Relaxed crystal structures

LiAcF4 (I41/a), relaxed in r2SCAN+rVV10:
{"group": "I4_1/a", "origin": 2, "cell": {"a": 5.34, "c": 12.186}, "sites": [["Li", "4a", 0, 0.25, 0.125], ["Ac", "4b", 0, 0.25, 0.625], ["F", "16f", 0.1377, -0.0193, 0.203]]}

AcBe2F7 (R-3), relaxed in r2SCAN+rVV10:
{"group": "R-3", "cell": {"a": 6.518, "c": 9.383}, "sites": [["Ac", "3a", 0, 0, 0], ["F", "3b", 0, 0, 0.5], ["Be", "6c", 0, 0, 0.3377], ["F", "18f", 0.2337, 0.0384, 0.2711]]}

AcBe2F7 (Cm), relaxed in r2SCAN+rVV10:
{"group": "Cm", "cell": {"a": 6.703, "b": 6.896, "c": 5.079, "beta": 100.45}, "sites": [["Be", "2a", 0, 0, 0], ["Be", "2a", 0.3055, 0, 0.7318], ["Ac", "2a", 0.6281, 0, 0.3489], ["F", "2a", 0.2367, 0, 0.0129], ["F", "2a", 0.5471, 0, 0.828], ["F", "2a", 0.928, 0, 0.7004], ["F", "4b", 0.263, 0.176, 0.5498], ["F", "4b", 0.4279, 0.324, 0.1449]]}

AcAlF6 (P42/mcm), relaxed in r2SCAN+rVV10:
{"group": "P4_2/mcm", "cell": {"a": 4.864, "c": 8.959}, "sites": [["Al", "2a", 0, 0, 0], ["Ac", "2d", 0.5, 0.5, 0.25], ["F", "4i", 0.2713, 0.2713, 0], ["F", "8o", 0.1849, 0.1849, 0.3609]]}

AcAlF6 (P4/nmm), relaxed in r2SCAN+rVV10:
{"group": "P4/nmm", "origin": 2, "cell": {"a": 5.22, "c": 8.612}, "sites": [["Ac", "2c", 0.25, 0.25, 0.1634], ["Al", "2b", 0.75, 0.25, 0.5], ["F", "4f", 0.75, 0.25, 0.2968], ["F", "4e", 0, 0, 0.5], ["F", "4d", 0, 0, 0]]}
